Relaxed structures from a DFT study of the etch step (*Ge)2(*GeH)Si(OH) + HBr(g) → (*Ge)2(*GeH)SiBr + H2O(g) (HBr replacing OH) on Si0.5Ge0.5(100), with OH on each dimer's Si and H on its Ge, on alternate sides of the row

They can include metastable forms, forms that only their symmetry keeps from distorting, and reference structures, such as a clean host or a free molecule. Many lattices were held, and may come from another functional. Learned potentials proposed many of the starting structures, and made any amorphous part.

A slab (1 Br, 28 Ge, 25 H, 4 O and 28 Si atoms), relaxed in r2SCAN+rVV10 with the first 32 atoms held:
86
Lattice="11.0667 0 0 0 11.0667 0 0 0 27.5" pbc="T T F"
H 3.598 0.842 6.015
H 9.121 0.841 6.005
H 4.704 1.916 6.021
H 10.257 1.954 6.036
H 0.807 3.582 6.037
H 6.372 3.599 6.017
H 1.93 4.685 6.029
H 7.483 4.721 6.046
H 9.133 6.326 6.044
H 3.584 6.371 6
H 4.724 7.489 6.036
H 10.237 7.505 6.044
H 0.831 9.102 6.049
H 6.342 9.119 6.042
H 1.928 10.234 6.017
H 7.467 10.225 6.018
Ge 2.767 0 6.959
Ge 8.3 0 6.959
Si 0 2.767 6.959
Ge 5.533 2.767 6.959
Ge 2.767 5.533 6.959
Si 8.3 5.533 6.959
Si 0 8.3 6.959
Si 5.533 8.3 6.959
Si 1.383 1.383 8.343
Ge 6.917 1.383 8.343
Si 4.15 4.15 8.343
Ge 9.683 4.15 8.343
Si 1.383 6.917 8.343
Si 6.917 6.917 8.343
Ge 4.15 9.683 8.343
Ge 9.683 9.683 8.343
Si 2.723 2.809 9.675
Si 0.054 5.514 9.705
Ge 5.533 5.531 9.727
Ge 2.752 8.279 9.747
Si 8.254 8.303 9.688
Si 5.543 11.053 9.719
Ge 0.003 0.04 9.766
Ge 8.335 2.739 9.79
Ge 4.111 1.389 10.999
Ge 9.667 6.906 10.99
Si 1.374 4.134 11.136
Si 6.93 4.153 11.068
Si 1.397 9.696 11.075
Si 9.721 1.398 11.231
Ge 4.152 6.91 11.229
Ge 6.9 9.668 11.168
Ge 5.524 2.783 12.393
Si 8.278 5.539 12.353
Ge 11.06 8.31 12.395
Si 2.766 11.053 12.377
Si 0.053 2.761 12.571
Ge 2.73 5.483 12.645
Si 5.525 8.306 12.637
Ge 8.337 11.061 12.629
Si 1.459 1.299 13.835
Ge 9.636 4.217 13.84
Si 6.975 6.838 13.825
Ge 6.824 1.417 13.94
Si 9.779 9.631 13.916
Si 4.076 9.758 13.851
Ge 4.211 4.078 14
Ge 1.318 6.985 13.981
Si 4.997 0.419 15.133
Si 6.083 5.075 15.119
Si 10.494 6.059 15.106
Ge 8.775 7.799 15.101
Si 0.499 10.625 15.094
Ge 3.264 2.162 15.177
Ge 7.787 3.308 15.155
Ge 2.254 8.896 15.162
O 2.94 5.667 16.298
O 0.129 0.124 16.612
H 2.83 2.487 16.623
H 8.197 2.984 16.612
H 8.365 8.116 16.563
H 2.65 8.59 16.621
O 5.372 10.906 16.644
O 5.68 5.534 16.683
H 3.796 5.678 16.754
H 2.266 5.474 16.96
H 6.293 6.142 17.11
H 10.831 10.554 17.232
H 5.779 0.463 17.253
Br 10.803 5.46 17.281

A slab (1 Br, 28 Ge, 25 H, 4 O and 28 Si atoms), relaxed in r2SCAN+rVV10 with the first 32 atoms held:
86
Lattice="11.0667 0 0 0 11.0667 0 0 0 27.5" pbc="T T F"
H 3.598 0.842 6.015
H 9.121 0.841 6.005
H 4.704 1.916 6.021
H 10.257 1.954 6.036
H 0.807 3.582 6.037
H 6.372 3.599 6.017
H 1.93 4.685 6.029
H 7.483 4.721 6.046
H 9.133 6.326 6.044
H 3.584 6.371 6
H 4.724 7.489 6.036
H 10.237 7.505 6.044
H 0.831 9.102 6.049
H 6.342 9.119 6.042
H 1.928 10.234 6.017
H 7.467 10.225 6.018
Ge 2.767 0 6.959
Ge 8.3 0 6.959
Si 0 2.767 6.959
Ge 5.533 2.767 6.959
Ge 2.767 5.533 6.959
Si 8.3 5.533 6.959
Si 0 8.3 6.959
Si 5.533 8.3 6.959
Si 1.383 1.383 8.343
Ge 6.917 1.383 8.343
Si 4.15 4.15 8.343
Ge 9.683 4.15 8.343
Si 1.383 6.917 8.343
Si 6.917 6.917 8.343
Ge 4.15 9.683 8.343
Ge 9.683 9.683 8.343
Si 2.721 2.81 9.673
Si 0.051 5.516 9.706
Ge 5.535 5.532 9.726
Ge 2.755 8.278 9.745
Si 8.254 8.303 9.69
Si 5.546 11.05 9.719
Ge 0.002 0.041 9.765
Ge 8.334 2.74 9.791
Ge 4.109 1.387 10.993
Ge 9.662 6.902 10.995
Si 1.367 4.131 11.133
Si 6.935 4.161 11.07
Si 1.4 9.698 11.07
Si 9.72 1.398 11.23
Ge 4.161 6.918 11.228
Ge 6.901 9.666 11.172
Ge 5.528 2.779 12.381
Si 8.271 5.546 12.372
Ge 11.053 8.323 12.385
Si 2.766 11.054 12.375
Si 0.043 2.763 12.572
Ge 2.727 5.491 12.624
Ge 8.339 11.062 12.631
Si 5.534 8.304 12.65
Si 1.445 1.288 13.829
Ge 6.829 1.427 13.939
Ge 9.643 4.232 13.855
Si 6.972 6.837 13.86
Si 9.773 9.624 13.924
Si 4.081 9.765 13.852
Ge 4.219 4.085 13.973
Ge 1.302 6.989 13.96
Si 4.997 0.434 15.133
Si 10.496 6.077 15.131
Ge 8.769 7.81 15.13
Si 0.501 10.598 15.106
Ge 3.254 2.171 15.151
Ge 7.777 3.322 15.156
Si 6.05 5.081 15.16
Ge 2.266 8.889 15.161
H 2.821 2.511 16.598
H 8.2 2.953 16.602
H 8.367 8.164 16.577
H 2.663 8.547 16.611
O 5.36 10.933 16.647
O 5.589 5.485 16.691
O 0.182 10.994 16.685
O 10.757 5.711 16.76
H 10.443 0.423 16.861
H 0.424 5.122 16.975
H 5.628 0.508 17.311
H 6.308 5.654 17.32
H 9.474 5.627 17.837
Br 8.343 5.577 18.779

A slab (1 Br, 28 Ge, 25 H, 4 O and 28 Si atoms), relaxed in r2SCAN+rVV10 with the first 32 atoms held:
86
Lattice="11.0667 0 0 0 11.0667 0 0 0 27.5" pbc="T T F"
H 3.598 0.842 6.015
H 9.121 0.841 6.005
H 4.704 1.916 6.021
H 10.257 1.954 6.036
H 0.807 3.582 6.037
H 6.372 3.599 6.017
H 1.93 4.685 6.029
H 7.483 4.721 6.046
H 9.133 6.326 6.044
H 3.584 6.371 6
H 4.724 7.489 6.036
H 10.237 7.505 6.044
H 0.831 9.102 6.049
H 6.342 9.119 6.042
H 1.928 10.234 6.017
H 7.467 10.225 6.018
Ge 2.767 0 6.959
Ge 8.3 0 6.959
Si 0 2.767 6.959
Ge 5.533 2.767 6.959
Ge 2.767 5.533 6.959
Si 8.3 5.533 6.959
Si 0 8.3 6.959
Si 5.533 8.3 6.959
Si 1.383 1.383 8.343
Ge 6.917 1.383 8.343
Si 4.15 4.15 8.343
Ge 9.683 4.15 8.343
Si 1.383 6.917 8.343
Si 6.917 6.917 8.343
Ge 4.15 9.683 8.343
Ge 9.683 9.683 8.343
Si 2.721 2.809 9.673
Si 0.051 5.515 9.705
Ge 5.536 5.531 9.726
Ge 2.753 8.28 9.744
Si 8.253 8.304 9.689
Si 5.545 11.051 9.719
Ge 0.001 0.044 9.765
Ge 8.336 2.737 9.791
Ge 4.107 1.385 10.995
Ge 9.662 6.903 10.993
Si 1.361 4.123 11.132
Si 6.937 4.157 11.07
Si 1.397 9.7 11.069
Si 9.718 1.396 11.236
Ge 4.16 6.917 11.222
Ge 6.905 9.673 11.171
Ge 5.532 2.772 12.381
Si 8.281 5.537 12.37
Ge 11.046 8.328 12.382
Si 2.762 11.053 12.377
Si 0.041 2.757 12.583
Ge 2.723 5.485 12.61
Si 5.535 8.309 12.636
Ge 8.341 11.062 12.646
Si 1.447 1.284 13.842
Si 6.974 6.84 13.835
Si 4.082 9.76 13.842
Ge 9.635 4.219 13.873
Ge 1.299 6.98 13.936
Si 9.781 9.626 13.937
Ge 6.827 1.428 13.953
Ge 4.208 4.076 13.958
Si 4.994 0.424 15.134
Si 6.03 5.1 15.127
Si 10.505 6.072 15.123
Ge 8.771 7.799 15.118
Ge 2.272 8.868 15.141
Si 0.512 10.599 15.122
Ge 3.257 2.167 15.158
Ge 7.754 3.336 15.171
O 0.171 0.062 16.649
H 2.83 2.519 16.603
H 8.161 2.995 16.627
O 5.538 5.545 16.646
H 8.347 8.13 16.568
H 2.696 8.508 16.581
O 5.352 10.913 16.645
O 10.806 5.749 16.756
H 0.408 5.083 16.955
H 6.09 6.175 17.12
H 5.732 0.466 17.275
H 0.01 10.425 17.296
H 10.938 7.096 17.78
Br 11.035 8.263 18.669

A slab (1 Br, 28 Ge, 23 H, 3 O and 28 Si atoms), relaxed in r2SCAN+rVV10 with the first 32 atoms held:
83
Lattice="11.0667 0 0 0 11.0667 0 0 0 27.5" pbc="T T F"
H 3.598 0.842 6.015
H 9.121 0.841 6.006
H 4.704 1.916 6.021
H 10.257 1.954 6.036
H 0.807 3.582 6.037
H 6.372 3.599 6.017
H 1.93 4.685 6.029
H 7.483 4.721 6.046
H 9.133 6.326 6.044
H 3.584 6.371 6
H 4.724 7.488 6.036
H 10.237 7.505 6.044
H 0.831 9.102 6.049
H 6.342 9.119 6.042
H 1.928 10.234 6.017
H 7.467 10.225 6.018
Ge 2.767 0 6.959
Ge 8.3 0 6.959
Si 0 2.767 6.959
Ge 5.533 2.767 6.959
Ge 2.767 5.533 6.959
Si 8.3 5.533 6.959
Si 0 8.3 6.959
Si 5.533 8.3 6.959
Si 1.383 1.383 8.343
Ge 6.917 1.383 8.343
Si 4.15 4.15 8.343
Ge 9.683 4.15 8.343
Si 1.383 6.917 8.343
Si 6.917 6.917 8.343
Ge 4.15 9.683 8.343
Ge 9.683 9.683 8.343
Si 2.722 2.808 9.675
Si 0.051 5.516 9.706
Ge 5.535 5.531 9.725
Ge 2.754 8.277 9.747
Si 8.254 8.303 9.69
Si 5.547 11.05 9.72
Ge 0.001 0.043 9.764
Ge 8.333 2.738 9.792
Ge 4.113 1.387 10.998
Ge 9.663 6.903 10.996
Si 1.366 4.128 11.133
Si 6.932 4.158 11.072
Si 1.4 9.702 11.068
Si 9.719 1.396 11.234
Ge 4.163 6.916 11.228
Ge 6.904 9.668 11.174
Ge 5.531 2.776 12.391
Si 8.277 5.539 12.368
Ge 11.052 8.329 12.383
Si 2.771 11.05 12.375
Si 0.045 2.759 12.576
Ge 2.731 5.485 12.622
Si 5.538 8.305 12.648
Ge 8.34 11.061 12.642
Si 1.452 1.286 13.827
Si 6.98 6.835 13.848
Ge 9.631 4.214 13.856
Ge 1.307 6.991 13.941
Si 9.772 9.616 13.933
Si 4.08 9.757 13.853
Ge 6.831 1.427 13.954
Ge 4.213 4.08 13.981
Si 5.001 0.423 15.135
Si 6.048 5.09 15.145
Si 10.525 6.046 15.111
Ge 8.79 7.781 15.132
Si 0.485 10.61 15.1
Ge 3.257 2.161 15.16
Ge 7.772 3.326 15.179
Ge 2.258 8.886 15.155
O 11.051 -0.001 16.614
H 2.817 2.489 16.609
H 8.192 2.979 16.628
H 8.38 8.114 16.585
H 2.665 8.528 16.601
O 5.365 10.918 16.649
O 5.576 5.533 16.67
H 0.584 0.552 17.125
H 5.851 0.443 17.232
Br 11.043 5.426 17.213
H 6.172 6.102 17.167

A slab (1 Br, 28 Ge, 23 H, 3 O and 28 Si atoms), relaxed in r2SCAN+rVV10 with the first 32 atoms held:
83
Lattice="11.0667 0 0 0 11.0667 0 0 0 27.5" pbc="T T F"
H 3.598 0.842 6.015
H 9.121 0.841 6.005
H 4.704 1.916 6.021
H 10.257 1.954 6.036
H 0.807 3.582 6.037
H 6.372 3.599 6.017
H 1.93 4.685 6.029
H 7.483 4.721 6.046
H 9.133 6.326 6.044
H 3.584 6.371 6
H 4.724 7.489 6.036
H 10.237 7.505 6.044
H 0.831 9.102 6.049
H 6.342 9.119 6.042
H 1.928 10.234 6.017
H 7.467 10.225 6.018
Ge 2.767 0 6.959
Ge 8.3 0 6.959
Si 0 2.767 6.959
Ge 5.533 2.767 6.959
Ge 2.767 5.533 6.959
Si 8.3 5.533 6.959
Si 0 8.3 6.959
Si 5.533 8.3 6.959
Si 1.383 1.383 8.343
Ge 6.917 1.383 8.343
Si 4.15 4.15 8.343
Ge 9.683 4.15 8.343
Si 1.383 6.917 8.343
Si 6.917 6.917 8.343
Ge 4.15 9.683 8.343
Ge 9.683 9.683 8.343
Si 2.723 2.808 9.673
Si 0.053 5.513 9.705
Ge 5.536 5.53 9.725
Ge 2.756 8.277 9.746
Si 8.255 8.303 9.688
Si 5.545 11.051 9.72
Ge 0.002 0.043 9.764
Ge 8.335 2.738 9.791
Ge 4.112 1.389 10.998
Ge 9.663 6.902 10.991
Si 1.366 4.125 11.133
Si 6.935 4.157 11.069
Si 1.402 9.702 11.067
Si 9.719 1.396 11.233
Ge 4.164 6.915 11.226
Ge 6.905 9.668 11.17
Ge 5.533 2.778 12.389
Si 8.28 5.537 12.364
Ge 11.053 8.327 12.377
Si 2.769 11.054 12.377
Si 0.045 2.756 12.578
Ge 2.733 5.48 12.619
Si 5.537 8.307 12.643
Ge 8.339 11.061 12.639
Si 1.457 1.292 13.837
Si 6.978 6.835 13.839
Ge 9.634 4.215 13.856
Ge 1.31 6.987 13.932
Si 9.781 9.622 13.926
Si 4.085 9.762 13.851
Ge 6.831 1.426 13.952
Ge 4.215 4.077 13.98
Si 4.996 0.43 15.137
Si 6.05 5.092 15.14
Si 10.525 6.052 15.107
Ge 8.79 7.784 15.113
Ge 2.265 8.877 15.145
Si 0.506 10.611 15.1
Ge 3.257 2.17 15.172
Ge 7.773 3.325 15.173
O 0.151 0.112 16.618
H 2.823 2.512 16.613
H 8.195 2.98 16.621
H 8.383 8.119 16.571
H 2.668 8.515 16.592
O 5.586 5.541 16.666
O 5.363 10.925 16.652
H 6.177 6.132 17.143
Br 11.026 5.47 17.223
H 5.709 0.496 17.283
H 10.889 10.542 17.26
